Relaxed surfaces of Sc2O3 (Ia-3)

Miller indices refer to the conventional cell with roughly a = 9.8 Å. A slab's termination, or an adsorbate's site, needn't be the most stable one. Unless it was free, the lattice is the bulk crystal's, which may come from another functional.

A (110) slab (48 O and 32 Sc atoms), relaxed in r2SCAN with the first 33 atoms held:
80
Lattice="8.5179 0 0 -2.8393 8.0307 0 0 0 27.6405" pbc="T T F"
Sc 7.302 1.292 11.177
Sc 1.624 5.308 11.177
O 0.819 0.728 11.339
O 1.903 3.246 11.268
O 0.819 7.305 11.335
Sc 4.055 3.156 11.427
O 3.658 8.028 12.596
Sc 6.894 4.16 12.666
O -2.168 6.249 12.668
O 3.51 1.68 12.844
Sc 1.42 2.008 12.916
Sc 4.259 6.023 12.916
O -0.671 2.336 12.988
O 4.86 4.018 13.236
O 2.168 5.797 13.164
Sc 1.624 7.887 13.166
Sc 7.302 0.86 14.405
O 2.021 3.287 14.492
O -0.819 4.741 14.497
O 0.936 0.77 14.564
Sc 4.055 2.723 14.655
Sc -1.624 6.738 14.655
O 0.414 7.162 14.745
O 5.265 0.993 14.817
O 4.743 6.831 14.812
Sc 1.216 5.163 14.904
O 7.582 1.969 16.145
Sc 1.216 2.152 16.144
O 5.008 3.914 16.073
O 2.426 6.169 16.321
Sc 4.259 0 16.393
Sc -1.42 4.015 16.393
O 3.253 1.862 16.465
O 4.776 0.753 7.571
O 3.662 4.769 7.648
O 5.037 7.476 7.57
Sc 1.62 4.706 7.677
O -0.392 5.118 7.74
Sc 4.079 2.7 7.863
O 1.918 2.803 7.896
Sc -1.662 6.705 7.871
Sc 6.778 1.098 8.028
O 6.034 3.044 7.952
Sc 4.059 6.14 9.082
O -0.69 7.917 9.075
O 1.884 5.956 9.211
Sc -1.395 3.964 9.332
O -0.414 2.134 9.374
Sc 1.402 8.016 9.386
O 6.101 5.853 9.497
O 6.314 0.094 9.739
Sc 1.595 1.851 9.686
O 3.754 2.005 9.746
O 6.101 3.021 11.013
O 3.789 5.227 10.991
Sc -1.197 6.864 10.968
O -0.41 4.891 11.082
Sc 4.477 5.862 16.603
O 0.682 4.124 16.738
O -1.901 6.057 16.667
Sc 4.434 2.821 17.909
O 5.265 0.874 17.998
O 0.919 1.163 17.962
O 0.407 7.025 18.016
Sc 7.29 1.281 18.162
O 6.504 3.283 18.25
Sc 1.618 5.32 18.219
O 3.646 4.748 18.306
O 4.772 7.231 18.254
Sc -1.619 7.099 18.555
Sc 3.969 0.144 19.562
O 3.468 2.192 19.559
O 0.788 4.045 19.567
Sc 1.423 1.952 19.742
Sc 4.239 6.003 19.703
Sc -1.116 3.839 19.916
O 6.24 5.557 19.914
O 2.376 6.623 19.938
O 7.827 1.869 20.085
O 2.022 0.066 20.158

A (111) slab (144 O and 96 Sc atoms), relaxed in r2SCAN with the first 80 atoms held:
240
Lattice="13.9096 0 0 6.9548 12.0461 0 0 0 31.1084" pbc="T T F"
O 12.333 7.038 13.129
O 15.558 7.162 13.129
O 13.838 9.892 13.129
O 13.59 4.117 13.386
O 17.459 9.711 13.386
O 10.68 10.265 13.386
O 5.054 0.728 13.534
O 10.752 4.013 13.534
O 5.059 7.305 13.534
O 1.829 0.77 13.651
O 12.328 1.199 13.651
O 6.707 10.077 13.651
Sc 14.159 2.152 13.931
Sc 15.399 5.163 13.931
Sc 10.682 8.175 13.931
Sc 8.694 10.754 13.931
Sc 15.648 10.754 13.931
Sc 18.876 11.186 13.931
Sc 3.477 2.008 14.135
Sc 10.432 2.008 14.135
Sc 6.955 8.031 14.135
Sc 13.91 8.031 14.135
Sc 6.705 1.863 14.338
Sc 8.943 4.875 14.338
Sc 5.216 5.308 14.338
Sc 12.171 5.308 14.338
Sc 17.137 7.887 14.338
Sc 12.421 10.898 14.338
O 8.536 2.816 14.618
O 5.126 3.246 14.618
O 7.203 5.984 14.618
O 10.112 0.003 14.736
O 1.901 3.287 14.736
O 8.851 8.756 14.736
O 17.139 5.797 14.883
O 10.36 6.351 14.883
O 14.229 11.944 14.883
O 13.981 6.169 15.141
O 12.261 8.899 15.141
O 15.486 9.024 15.141
O 13.838 1.862 15.968
O 19.288 11.053 15.968
O 8.603 11.177 15.968
O 3.549 1.68 16.225
O 10.68 2.234 16.225
O 6.635 8.132 16.225
O 12.009 4.744 16.373
O 17.707 8.028 16.373
O 12.013 11.321 16.373
O 6.707 2.046 16.49
O 8.784 4.785 16.49
O 5.374 5.215 16.49
Sc 10.682 0.144 16.77
Sc 1.739 2.723 16.77
Sc 8.694 2.723 16.77
Sc 4.966 3.156 16.77
Sc 7.205 6.167 16.77
Sc 8.444 9.179 16.77
Sc 0 0 16.974
Sc 6.955 0 16.974
Sc 3.477 6.023 16.974
Sc 10.432 6.023 16.974
Sc 12.421 2.867 17.178
Sc 13.66 5.879 17.178
Sc 15.898 8.89 17.178
Sc 12.171 9.323 17.178
Sc 19.126 9.323 17.178
Sc 10.182 11.902 17.178
O 15.491 6.831 17.457
O 12.08 7.261 17.457
O 14.158 10 17.457
O 8.851 0.725 17.575
O 3.158 4.018 17.575
O 8.856 7.303 17.575
O 14.229 3.914 17.723
O 10.184 9.812 17.723
O 17.315 10.366 17.723
O 12.261 0.869 17.98
O 1.576 0.993 17.98
O 7.027 10.184 17.98
O 13.948 1.933 7.499
O 8.61 11.047 7.499
O 19.171 11.112 7.499
O 3.546 1.783 7.803
O 10.593 2.179 7.803
O 6.726 8.084 7.803
O 6.769 2.068 7.911
O 8.734 4.828 7.911
O 5.361 5.15 7.911
O 12.016 4.815 7.982
O 17.641 7.999 7.982
O 12.071 11.278 7.982
Sc 0 0 8.225
Sc 8.708 2.768 8.28
Sc 4.998 3.121 8.28
Sc 7.158 6.157 8.28
Sc 10.788 0.201 8.395
Sc 1.735 2.603 8.395
Sc 8.342 9.242 8.395
Sc 6.851 0.093 8.534
Sc 12.425 2.875 8.514
Sc 10.403 5.886 8.534
Sc 3.61 6.066 8.534
Sc 19.117 9.323 8.514
Sc 10.187 11.894 8.514
Sc 13.584 5.843 8.79
O 15.426 6.768 8.831
O 12.058 7.349 8.831
Sc 15.967 8.842 8.79
Sc 12.178 9.406 8.79
O 14.245 9.975 8.831
O 8.807 0.684 9.063
O 3.144 4.077 9.063
O 8.914 7.285 9.063
O 14.246 3.933 9.258
O 10.193 9.788 9.258
O 17.29 10.371 9.258
O 1.576 0.933 9.482
O 12.314 0.898 9.482
O 6.975 10.215 9.482
O 5.375 3.014 10.282
O 8.611 3.148 10.282
O 6.878 5.884 10.282
O 6.622 0.083 10.548
O 10.527 5.693 10.548
O 3.716 6.27 10.548
O 12.011 3.295 10.717
O 18.96 8.754 10.717
O 10.758 12.043 10.717
O 13.618 6.081 10.811
O 15.744 8.753 10.811
O 12.367 9.258 10.811
Sc 8.455 1.142 11.076
Sc 3.716 4.152 11.076
Sc 15.631 6.693 11.103
Sc 8.693 6.751 11.076
Sc 11.89 7.209 11.103
Sc 14.208 10.19 11.103
Sc 6.955 4.015 11.306
Sc 13.883 3.972 11.294
Sc 17.438 10.037 11.294
Sc 10.408 10.083 11.294
Sc 1.991 0.833 11.481
Sc 5.185 1.289 11.506
Sc 12.193 1.307 11.481
Sc 10.201 3.846 11.506
Sc 5.478 6.911 11.506
Sc 6.681 9.906 11.481
O 14.169 1.972 11.788
O 8.533 10.836 11.788
O 19.027 11.284 11.788
O 15.799 4.753 11.897
O 10.126 8.034 11.897
O 15.804 11.306 11.897
O 10.179 1.774 12.041
O 3.402 2.344 12.041
O 7.284 7.928 12.041
O 7.026 2.15 12.292
O 5.304 4.886 12.292
O 8.534 5.01 12.292
O 5.375 3.021 18.817
O 8.606 3.145 18.817
O 6.883 5.881 18.817
O 6.626 0.102 19.068
O 10.508 5.687 19.068
O 3.73 6.257 19.068
O 12.02 3.278 19.211
O 18.97 8.771 19.211
O 10.738 12.043 19.211
O 13.651 6.058 19.321
O 15.747 8.793 19.321
O 12.331 9.241 19.321
Sc 8.431 1.119 19.603
Sc 3.708 4.185 19.603
Sc 8.725 6.742 19.603
Sc 15.626 6.723 19.627
Sc 11.919 7.198 19.627
Sc 14.184 10.171 19.627
Sc 6.955 4.015 19.802
Sc 13.936 4.059 19.814
Sc 10.456 9.994 19.814
Sc 17.336 10.04 19.814
Sc 2.019 0.822 20.006
Sc 5.217 1.279 20.032
Sc 12.188 1.338 20.006
Sc 10.193 3.878 20.032
Sc 5.454 6.888 20.032
Sc 6.657 9.886 20.006
O 14.201 1.949 20.297
O 8.497 10.819 20.297
O 19.03 11.324 20.297
O 15.808 4.736 20.392
O 10.107 8.034 20.392
O 15.814 11.322 20.392
O 10.194 1.761 20.561
O 3.383 2.337 20.561
O 7.288 7.948 20.561
O 7.032 2.147 20.827
O 5.298 4.883 20.827
O 8.534 5.016 20.827
O 12.334 7.098 21.627
O 15.506 7.133 21.627
O 13.889 9.862 21.627
O 13.573 4.097 21.85
O 17.484 9.706 21.85
O 10.672 10.289 21.85
O 4.996 0.746 22.046
O 10.766 3.954 22.046
O 5.103 7.347 22.046
O 1.851 0.682 22.278
O 12.393 1.262 22.278
Sc 14.235 2.187 22.318
O 6.62 10.102 22.278
Sc 8.686 10.671 22.318
Sc 18.807 11.234 22.318
Sc 10.299 1.964 22.574
Sc 3.506 2.144 22.574
Sc 15.394 5.156 22.595
Sc 7.059 7.937 22.574
Sc 10.678 8.183 22.595
Sc 15.657 10.754 22.595
Sc 12.174 5.428 22.713
Sc 17.032 7.83 22.713
Sc 12.523 10.835 22.713
Sc 6.751 1.874 22.828
Sc 8.911 4.91 22.828
Sc 5.202 5.262 22.828
Sc 13.91 8.031 22.884
O 10.178 0.032 23.127
O 1.893 3.216 23.127
O 8.793 8.798 23.127
O 8.548 2.881 23.197
O 5.175 3.202 23.197
O 7.14 5.963 23.197
O 17.226 5.851 23.305
O 10.364 6.248 23.305
O 14.139 11.993 23.305
O 13.872 6.098 23.609
O 12.255 9.03 23.609
O 15.603 8.964 23.609
